Relaxed structures: P-43m Cu3TaS4(110) on Ia-3 Gd2O3(110)

2 cells of Cu3TaS4(110) on 1 of Gd2O3(110), with [1-1-1] along [1-1-1]; the film is strained by −1.7% and −1.7% in the plane and +1.4% along its normal. The learned potential PET-MAD placed the film on the substrate, for up to three pairs of terminations. DFT then relaxed up to 6 Å on each side of the interface, with the rest of the substrate held and the rest of the film rigid, and the same atoms of each slab alone.

The interface (30 Cu, 40 Gd, 60 O, 40 S and 10 Ta atoms), relaxed in r2SCAN+rVV10:
180
Lattice="9.281 0 0 -3.0936 8.7502 0 0 0 51.2" pbc="T T F"
O 3.855 2.333 6.926
O 0.876 4.303 6.861
Gd 4.344 0.209 7.06
O 6.716 5.975 7.091
O 2.48 7.079 7.14
Gd 1.564 2.264 7.235
Gd 4.66 6.597 7.249
O -0.645 2.017 7.432
Gd -1.237 4.229 7.396
O 2.286 0.023 7.461
Gd 1.751 5.41 8.554
O 5.322 0.85 8.842
O 4.087 5.288 8.831
Gd -1.749 7.345 8.844
O 5.312 7.934 8.768
Gd 4.469 3.035 8.935
O 2.132 3.162 9.135
O 6.683 3.417 9.066
O -0.466 5.474 9.079
Gd 7.563 1.28 9.166
O -0.739 8.64 10.479
O 2.097 6.539 10.558
Gd 4.433 6.73 10.604
O -0.471 2.337 10.736
Gd 4.632 0 10.829
Gd -1.538 4.38 10.818
O 6.663 6.421 10.878
Gd 1.75 2.035 11.043
O 6.93 0.077 11.136
O 4.095 2.215 11.052
Gd -1.353 7.519 12.418
O 6.676 3.268 12.489
O 4.104 5.64 12.502
O -0.489 5.319 12.583
Gd 7.928 1.368 12.655
O 2.084 3.5 12.727
Gd 1.741 5.743 12.655
O 0.856 0.821 12.821
O 0.856 7.937 12.808
Gd 4.447 3.418 12.893
O 3.95 8.743 14.23
Gd 7.54 4.512 14.312
O -2.355 6.801 14.325
O 3.833 1.873 14.455
Gd 1.547 2.188 14.55
Gd 4.641 6.563 14.55
O -0.739 2.502 14.644
O 2.355 6.324 14.775
Gd 1.741 8.613 14.787
O 5.331 4.383 14.869
Gd 7.928 0.957 16.206
O 2.238 3.554 16.278
O -0.856 5.189 16.291
O 1.01 0.875 16.372
Gd 4.447 3.007 16.444
Gd -1.741 7.382 16.444
O 0.489 7.807 16.516
O 5.699 1.107 16.61
O 5.177 7.485 16.597
Gd 1.353 5.606 16.682
O 5.448 4.3 18.019
O 8.271 2.14 18.113
Gd 1.353 2.325 18.101
O 2.605 6.7 18.244
Gd 4.641 0 18.338
Gd -1.547 4.375 18.338
O 3.582 2.05 18.433
Gd 4.835 6.426 18.576
O -2.083 6.61 18.563
O 0.739 4.45 18.658
Gd 4.798 3.158 20.041
O 0.494 7.67 20.063
O 5.686 0.962 20.196
O 1.041 1.324 20.167
Gd 7.916 1.39 20.218
Gd 1.742 5.748 20.19
O 5.205 7.923 20.208
O 3.909 5.202 20.301
O 7.025 3.585 20.392
Gd -1.737 7.814 20.431
O 0.937 4.27 21.825
Gd 4.464 0.142 21.941
O 3.815 2.374 22.032
O 6.926 6.264 21.977
Gd 4.62 6.598 22.062
O 2.35 6.901 22.147
Gd 1.553 2.082 22.239
O 8.506 2.008 22.32
Gd -1.323 4.276 22.355
O -0.835 8.667 22.445
O 4.122 4.962 23.355
Gd 1.802 5.314 23.607
O 5.327 8 23.615
Gd -1.842 7.357 23.897
O 5.422 0.887 23.963
O -0.396 5.683 23.963
Gd 7.686 1.228 24.176
Gd 4.589 3.08 24.151
O 6.922 3.446 24.255
O 2.278 3.349 24.607
S 1.008 1.065 25.116
Cu -1.006 4.258 25.38
S 3.025 6.685 25.561
Cu 5.649 0.07 25.702
Ta 1.725 2.88 26.468
S 0.512 4.846 26.893
S 6.777 6.923 26.91
Cu 0.186 0.466 27.108
S 3.976 3.206 27.076
Ta 4.504 7.329 27.112
S 7.121 0.87 27.253
Cu 2.8 5.214 27.356
S 1.012 1.828 28.651
Cu 3.242 1.955 28.841
Cu 0.06 3.869 28.934
Cu 6.154 6.104 28.947
S 7.002 3.961 29.032
S 0.811 8.429 28.981
Cu 3.124 8.438 29.038
S 3.861 6.28 29.082
Ta 4.647 0.736 30.899
S 6.95 0.71 30.899
S 3.894 2.912 30.899
Cu 6.22 2.912 30.904
Ta -1.54 5.111 30.899
S 0.763 5.085 30.899
S -2.293 7.287 30.899
Cu 0.033 7.287 30.904
Cu 3.111 1.858 32.843
S 6.981 4.047 32.801
Cu 6.204 6.233 32.843
S 0.793 8.422 32.801
S 0.789 1.86 32.904
Cu 0.023 4.051 32.858
S 3.883 6.235 32.904
Cu 3.116 8.426 32.858
Cu 0.033 0.725 34.809
S 6.988 0.725 34.803
Ta 1.554 2.924 34.803
S 3.856 2.897 34.804
S 0.801 5.1 34.803
Cu 3.127 5.1 34.809
S -2.331 7.272 34.804
Ta 4.647 7.299 34.803
S 0.793 1.86 36.706
Cu 0.017 4.046 36.748
S 3.887 6.235 36.706
Cu 3.111 8.421 36.748
Cu 3.116 1.863 36.762
S 6.977 4.048 36.808
Cu 6.21 6.239 36.762
S 0.789 8.423 36.808
Ta 4.647 0.736 38.708
S 6.95 0.71 38.708
S 3.894 2.912 38.708
Cu 6.22 2.912 38.713
Ta -1.54 5.111 38.708
S 0.763 5.085 38.708
S -2.293 7.287 38.708
Cu 0.033 7.287 38.713
Cu 0.033 3.961 40.616
S 6.983 4.035 40.597
Cu 3.126 8.336 40.616
S 0.796 8.41 40.597
Cu 3.179 1.904 40.688
Cu 6.272 6.279 40.688
S 0.852 1.83 40.756
S 3.945 6.205 40.756
S 6.91 0.745 42.487
S 0.723 5.12 42.487
Cu -0.054 0.772 42.597
S 3.836 2.97 42.625
Cu 3.039 5.147 42.597
S -2.351 7.345 42.625
Ta 1.56 2.911 42.673
Ta 4.653 7.286 42.673
Cu -0.292 3.965 44.078
Cu 2.801 8.34 44.078
S 0.48 1.956 44.517
S 3.574 6.331 44.517

The strained slab of P-43m Cu3TaS4(110) alone (30 Cu, 40 S and 10 Ta atoms), relaxed in r2SCAN+rVV10:
80
Lattice="9.281 0 0 -3.0936 8.7502 0 0 0 33.6" pbc="T T F"
S 0.802 1.725 7.083
S 3.612 6.332 7.099
Cu 2.869 8.383 7.438
Ta 1.584 2.86 8.84
S 0.809 5.051 8.919
S -2.357 7.295 8.91
Ta 4.63 7.282 8.94
Cu -0.007 0.731 8.965
S 3.882 2.958 8.97
Cu 3.089 5.109 9.046
S 6.958 0.756 9.071
Cu -1.131 5.663 9.72
S 0.862 1.823 10.817
Cu 3.181 1.928 10.905
S 3.895 6.236 10.884
Cu 0.135 3.959 10.987
S 6.99 4.017 11.002
Cu 6.152 6.279 11.009
S 0.812 8.427 11.005
Cu 3.141 8.398 10.96
Ta 4.671 0.746 12.897
S 6.974 0.72 12.898
S 3.918 2.922 12.897
Cu 6.244 2.922 12.903
Ta -1.517 5.121 12.897
S 0.786 5.095 12.898
S -2.269 7.298 12.897
Cu 0.057 7.297 12.903
Cu 3.134 1.868 14.841
S 7.004 4.057 14.8
Cu 6.228 6.243 14.841
S 0.817 8.432 14.8
S 0.813 1.87 14.902
Cu 0.046 4.061 14.856
S 3.907 6.245 14.902
Cu 3.14 8.436 14.856
Cu 0.057 0.735 16.807
S 7.012 0.735 16.802
Ta 1.577 2.934 16.802
S 3.88 2.907 16.802
S 0.824 5.11 16.802
Cu 3.15 5.11 16.807
S -2.307 7.282 16.802
Ta 4.671 7.309 16.802
S 0.817 1.87 18.704
Cu 0.041 4.056 18.746
S 3.911 6.245 18.704
Cu 3.134 8.431 18.746
Cu 3.14 1.873 18.761
S 7 4.058 18.807
Cu 6.234 6.249 18.761
S 0.813 8.433 18.807
Ta 4.671 0.746 20.706
S 6.974 0.72 20.707
S 3.918 2.922 20.706
Cu 6.244 2.922 20.712
Ta -1.517 5.121 20.706
S 0.786 5.095 20.707
S -2.269 7.298 20.706
Cu 0.057 7.297 20.712
Cu 0.056 3.971 22.614
S 7.006 4.045 22.596
Cu 3.15 8.346 22.614
S 0.819 8.42 22.596
Cu 3.202 1.914 22.687
Cu 6.296 6.289 22.687
S 0.875 1.84 22.754
S 3.969 6.215 22.754
S 6.934 0.755 24.485
S 0.747 5.13 24.485
Cu -0.031 0.782 24.596
S 3.859 2.98 24.623
Cu 3.063 5.157 24.596
S -2.328 7.355 24.623
Ta 1.583 2.921 24.671
Ta 4.677 7.296 24.671
Cu -0.269 3.975 26.076
Cu 2.825 8.35 26.076
S 0.504 1.966 26.515
S 3.597 6.341 26.515

The interface (30 Cu, 40 Gd, 60 O, 40 S and 10 Ta atoms), relaxed in r2SCAN+rVV10:
180
Lattice="9.281 0 0 -3.0936 8.7502 0 0 0 50.4" pbc="T T F"
O 5.227 0.868 6.51
O 5.501 8.121 6.549
Gd 1.771 5.185 6.581
O 3.972 5.198 6.628
O -0.416 5.6 6.74
Gd 4.447 2.975 6.776
Gd -1.784 7.336 6.78
Gd 7.387 1.198 6.932
O 2.098 3.131 6.853
O 6.569 3.303 6.915
Gd 4.451 6.703 8.128
O -0.764 8.646 8.108
O 2.084 6.516 8.25
O -0.491 2.303 8.401
Gd -1.507 4.33 8.365
Gd 1.518 8.736 8.43
O 6.686 6.398 8.537
Gd 1.705 2.024 8.709
O 6.862 0.111 8.774
O 4.056 2.179 8.776
O 4.108 5.671 10.15
Gd -1.333 7.495 10.132
O 6.68 3.291 10.173
Gd 7.919 1.392 10.338
O -0.475 5.331 10.261
Gd 1.743 5.739 10.347
O 2.074 3.516 10.409
O 0.865 0.794 10.51
O 0.834 7.917 10.494
Gd 4.456 3.443 10.569
Gd 7.54 4.512 11.94
O 3.95 8.743 11.858
O -2.355 6.801 11.953
O 3.833 1.873 12.083
Gd 1.547 2.188 12.178
Gd 4.641 6.563 12.178
O -0.739 2.502 12.272
O 2.355 6.324 12.403
Gd 1.741 8.613 12.415
O 5.331 4.383 12.497
Gd 7.928 0.957 13.835
O 2.238 3.554 13.906
O -0.856 5.189 13.919
O 1.01 0.875 14
Gd 4.447 3.007 14.072
Gd -1.741 7.382 14.072
O 0.489 7.807 14.144
O 5.699 1.107 14.238
O 5.177 7.485 14.225
Gd 1.353 5.606 14.31
O 5.448 4.3 15.647
O 8.271 2.14 15.742
Gd 1.353 2.325 15.729
O 2.605 6.7 15.872
Gd 4.641 0 15.967
Gd -1.547 4.375 15.967
O 3.582 2.05 16.061
Gd 4.835 6.426 16.204
O -2.083 6.61 16.192
O 0.739 4.45 16.286
Gd 4.835 3.144 17.623
O 1.01 1.265 17.708
O 0.489 7.643 17.695
O 5.699 0.943 17.789
Gd 7.928 1.368 17.861
Gd 1.741 5.743 17.861
O 5.177 7.875 17.933
O 7.043 3.562 18.014
O 3.95 5.196 18.027
Gd -1.741 7.794 18.099
Gd 4.436 0.155 19.544
O 0.867 4.369 19.455
O 3.872 2.439 19.576
Gd 1.564 2.182 19.736
O 6.926 6.234 19.652
Gd 4.643 6.551 19.751
O 2.349 6.888 19.871
O 8.545 1.917 19.978
Gd -1.351 4.213 19.982
O -0.881 8.742 20.024
Gd 1.76 5.307 21.414
O 5.267 0.822 21.588
O 4.089 5.272 21.551
Gd -1.727 7.38 21.638
O 5.332 7.879 21.562
O 6.674 3.453 21.685
Gd 4.452 3.015 21.775
O 2.147 3.115 21.763
Gd 7.513 1.222 21.93
O -0.5 5.491 21.852
O -0.616 8.734 22.871
O -0.453 2.499 23.148
Gd 4.478 6.711 23.316
O 2.158 6.412 23.421
Gd 1.631 1.874 23.549
Gd -1.479 4.343 23.479
Gd 1.502 8.608 23.551
O 6.85 0.036 23.805
O 3.863 1.966 23.949
O 6.791 6.652 23.936
S 5.223 4.175 24.436
Cu 2.149 5.124 24.73
S 0.418 0.604 25.519
Cu 4.472 8.733 25.64
Ta 4.055 2.634 25.815
Ta -2.458 6.992 25.863
S 1.836 3.421 25.952
S -1.165 4.946 26.212
S 4.556 0.333 26.369
S 4.583 6.62 26.455
Cu 2.386 0.393 26.601
Cu 5.91 4.574 26.59
S 4.766 3.423 28.062
S -1.577 7.766 28.114
Cu 5.458 1.293 28.219
Cu 2.525 3.618 28.181
Cu 5.465 7.809 28.225
S 7.795 1.327 28.265
Cu -0.671 5.743 28.298
S 1.661 5.778 28.326
S 4.765 0.24 30.174
Ta 7.068 0.256 30.174
Cu -0.646 2.422 30.179
S 1.673 2.469 30.175
S -1.422 4.615 30.174
Ta 0.881 4.631 30.174
Cu 2.447 6.798 30.179
S 4.767 6.843 30.175
Cu 5.498 1.33 32.118
S 7.818 1.327 32.077
Cu 2.401 3.511 32.133
Cu -0.689 5.705 32.118
S 1.63 5.702 32.077
Cu 5.495 7.886 32.133
S 4.722 3.518 32.179
S -1.465 7.893 32.179
Cu 2.447 0.235 34.084
S 4.767 0.281 34.079
S 1.672 2.428 34.079
Ta 3.975 2.443 34.078
Cu 5.541 4.61 34.084
S -1.421 4.656 34.079
Ta -2.213 6.818 34.078
S 4.765 6.803 34.079
Cu 5.495 1.323 36.038
Cu 2.404 3.518 36.023
S 4.724 3.515 35.981
Cu -0.692 5.698 36.038
S -1.463 7.89 35.981
Cu 5.498 7.893 36.023
S 7.816 1.331 36.083
S 1.629 5.706 36.083
S 4.765 0.24 37.983
Ta 7.068 0.256 37.983
Cu -0.646 2.422 37.988
S 1.673 2.469 37.983
S -1.422 4.615 37.983
Ta 0.881 4.631 37.983
Cu 2.447 6.798 37.988
S 4.767 6.843 37.983
S 7.83 1.329 39.873
Cu 2.49 3.531 39.891
S 1.643 5.704 39.873
Cu 5.583 7.907 39.891
Cu 5.477 1.251 39.963
S 4.772 3.47 40.031
Cu -0.71 5.626 39.963
S -1.416 7.845 40.031
S 1.627 2.494 41.762
S 4.721 6.869 41.762
Cu 2.374 0.302 41.873
S 4.692 0.276 41.9
Ta 3.989 2.442 41.948
S -1.496 4.651 41.9
Cu 5.467 4.677 41.873
Ta -2.199 6.817 41.948
Cu 2.378 3.837 43.353
Cu 5.471 8.212 43.353
S 4.529 3.778 43.792
S -1.658 8.153 43.792
